Relaxed structures: Fm-3m TiN(100) on P63/mmc LiO(10-10)

5 cells of TiN(100) on 2 of LiO(10-10), with [011] along [1-210]; the film is strained by +3.6% and +1.1% in the plane and −0.7% along its normal. The learned potential PET-MAD placed the film on the substrate, for up to three pairs of terminations. DFT then relaxed up to 6 Å on each side of the interface, with the rest of the substrate held and the rest of the film rigid, and the same atoms of each slab alone.

The interface (48 Li, 30 N, 48 O and 30 Ti atoms), relaxed in r2SCAN+rVV10:
156
Lattice="3.1005 0 0 0 15.1248 0 0 0 43.2" pbc="T T F"
Li 1.56 5.667 7.376
Li 1.56 13.229 7.376
O 0.01 4.896 8.097
O 0.01 6.44 8.091
O 0.01 12.458 8.097
O 0.01 14.002 8.091
Li 1.549 0.038 9.063
Li 1.544 3.739 9.069
Li 1.549 7.6 9.063
Li 1.544 11.302 9.069
O 0.001 1.125 9.812
O 0 2.65 9.811
O 0.001 8.688 9.812
O 0 10.213 9.811
Li 0.003 5.669 9.881
Li 0.003 13.232 9.881
Li 1.551 1.89 10.71
Li 1.551 9.452 10.71
O 1.553 4.907 10.754
O 1.552 6.433 10.751
O 1.553 12.469 10.754
O 1.552 13.995 10.751
Li 0.001 0.026 11.635
Li 3.097 3.757 11.64
Li 0.001 7.589 11.635
Li 3.097 11.319 11.64
O 1.55 1.121 12.524
O 1.55 2.66 12.524
Li 1.55 5.672 12.524
O 1.55 8.683 12.524
O 1.55 10.223 12.524
Li 1.55 13.234 12.524
Li 0 1.891 13.419
O 0 4.902 13.419
O 0 6.441 13.419
Li 0 9.453 13.419
O 0 12.464 13.419
O 0 14.004 13.419
Li 1.55 0 14.314
Li 1.55 3.781 14.314
Li 1.55 7.562 14.314
Li 1.55 11.344 14.314
O 0 1.121 15.209
O 0 2.66 15.209
Li 0 5.672 15.209
O 0 8.683 15.209
O 0 10.223 15.209
Li 0 13.234 15.209
Li 1.55 1.891 16.104
O 1.55 4.902 16.104
O 1.55 6.441 16.104
Li 1.55 9.453 16.104
O 1.55 12.464 16.104
O 1.55 14.004 16.104
Li 0 0 16.999
Li 0 3.781 16.999
Li 0 7.562 16.999
Li 0 11.344 16.999
O 1.55 1.121 17.894
O 1.55 2.66 17.894
Li 1.55 5.672 17.894
O 1.55 8.683 17.894
O 1.55 10.223 17.894
Li 1.55 13.234 17.894
O 0 4.905 18.64
O 0 6.439 18.64
Li 0 1.85 18.83
Li 0 9.493 18.83
O 0 12.471 18.848
O 0 13.998 18.848
Li 1.55 3.77 19.606
Li 1.55 7.574 19.608
Li 1.55 11.402 19.765
Li 1.55 15.066 19.765
Li 3.1 5.672 20.306
O 3.099 1.092 20.656
O 3.099 2.623 20.712
O 3.099 8.721 20.712
O 3.099 10.252 20.656
Li 3.1 13.234 20.704
O 1.55 4.922 21.135
O 1.55 6.42 21.137
Li 1.549 1.83 21.524
Li 1.549 9.513 21.524
O 1.55 12.474 21.62
O 1.55 13.995 21.621
Li 3.1 4.323 22.219
Li 3.099 7.016 22.224
Li 3.099 11.454 22.502
Li 3.1 15.015 22.503
O 1.548 1.134 23.407
O 1.548 10.21 23.407
Li 3.098 2.461 23.506
O 1.548 3.838 23.468
O 1.548 7.506 23.468
Li 3.099 8.883 23.505
Ti 1.547 1.044 25.214
Ti 1.547 4.168 25.191
Ti 1.548 7.177 25.191
Ti 1.548 10.301 25.213
N 3.098 5.673 25.399
N 3.098 11.769 25.414
N 3.098 14.701 25.414
N 3.098 2.585 25.471
N 3.098 8.761 25.471
Ti 1.548 13.235 25.57
N 1.547 1.13 27.479
Ti 3.098 2.638 27.475
N 1.547 4.16 27.466
Ti 3.098 5.672 27.49
N 1.547 7.185 27.466
Ti 3.098 8.708 27.475
N 1.547 10.215 27.479
Ti 3.098 11.669 27.543
N 1.548 13.235 27.498
Ti 3.098 14.801 27.543
Ti 1.548 1.134 29.597
N 3.098 2.65 29.6
Ti 1.548 4.184 29.583
N 3.098 5.673 29.593
Ti 1.548 7.161 29.583
N 3.098 8.696 29.6
Ti 1.548 10.211 29.597
N 3.098 11.712 29.619
Ti 1.548 13.235 29.571
N 3.098 14.758 29.619
N 1.55 1.135 31.677
Ti 3.096 2.648 31.701
N 1.55 4.16 31.677
Ti 3.096 5.673 31.701
N 1.55 7.185 31.677
Ti 3.096 8.698 31.701
N 1.55 10.21 31.677
Ti 3.096 11.723 31.701
N 1.55 13.235 31.677
Ti 3.096 14.748 31.701
Ti 1.548 1.134 33.768
N 3.1 2.647 33.788
Ti 1.548 4.159 33.768
N 3.1 5.672 33.788
Ti 1.548 7.184 33.768
N 3.1 8.697 33.788
Ti 1.548 10.209 33.768
N 3.1 11.722 33.788
Ti 1.548 13.234 33.768
N 3.1 14.747 33.788
Ti 0 2.646 35.746
Ti 0 5.671 35.746
Ti 0 8.696 35.746
Ti 0 11.721 35.746
Ti 0 14.746 35.746
N 1.552 1.135 35.906
N 1.552 4.16 35.906
N 1.552 7.185 35.906
N 1.552 10.21 35.906
N 1.552 13.235 35.906

The strained slab of Fm-3m TiN(100) alone (30 N and 30 Ti atoms), relaxed in r2SCAN+rVV10:
60
Lattice="3.1005 0 0 0 15.1248 0 0 0 24" pbc="T T F"
N 3.098 2.649 6.743
N 3.098 5.674 6.743
N 3.098 8.699 6.743
N 3.098 11.724 6.743
N 3.098 14.749 6.743
Ti 1.547 1.137 6.898
Ti 1.547 4.162 6.898
Ti 1.548 7.185 6.898
Ti 1.547 10.212 6.898
Ti 1.548 13.236 6.898
N 1.547 1.137 8.854
Ti 3.097 2.648 8.888
N 1.547 4.162 8.854
Ti 3.098 5.676 8.888
N 1.547 7.187 8.854
Ti 3.098 8.699 8.888
N 1.547 10.212 8.854
Ti 3.097 11.724 8.888
N 1.547 13.237 8.854
Ti 3.098 14.751 8.888
Ti 1.548 1.137 10.94
Ti 1.547 4.162 10.94
Ti 1.548 7.186 10.94
Ti 1.547 10.213 10.94
Ti 1.547 13.236 10.94
N 3.098 2.65 10.98
N 3.098 5.674 10.981
N 3.098 8.699 10.981
N 3.097 11.724 10.981
N 3.098 14.749 10.981
N 1.549 1.137 13.036
N 1.549 4.162 13.036
N 1.549 7.187 13.036
N 1.549 10.212 13.036
N 1.549 13.237 13.036
Ti 3.096 2.65 13.06
Ti 3.096 5.675 13.06
Ti 3.096 8.7 13.06
Ti 3.096 11.725 13.06
Ti 3.096 14.75 13.06
Ti 1.548 1.136 15.127
N 3.1 2.649 15.147
Ti 1.548 4.161 15.127
N 3.1 5.674 15.147
Ti 1.548 7.186 15.127
N 3.1 8.699 15.147
Ti 1.548 10.211 15.127
N 3.1 11.724 15.147
Ti 1.548 13.236 15.127
N 3.1 14.749 15.147
Ti 3.1 2.648 17.105
Ti 3.1 5.673 17.105
Ti 3.1 8.698 17.105
Ti 3.1 11.723 17.105
Ti 3.1 14.748 17.105
N 1.552 1.137 17.265
N 1.552 4.162 17.265
N 1.552 7.187 17.265
N 1.552 10.212 17.265
N 1.552 13.237 17.265
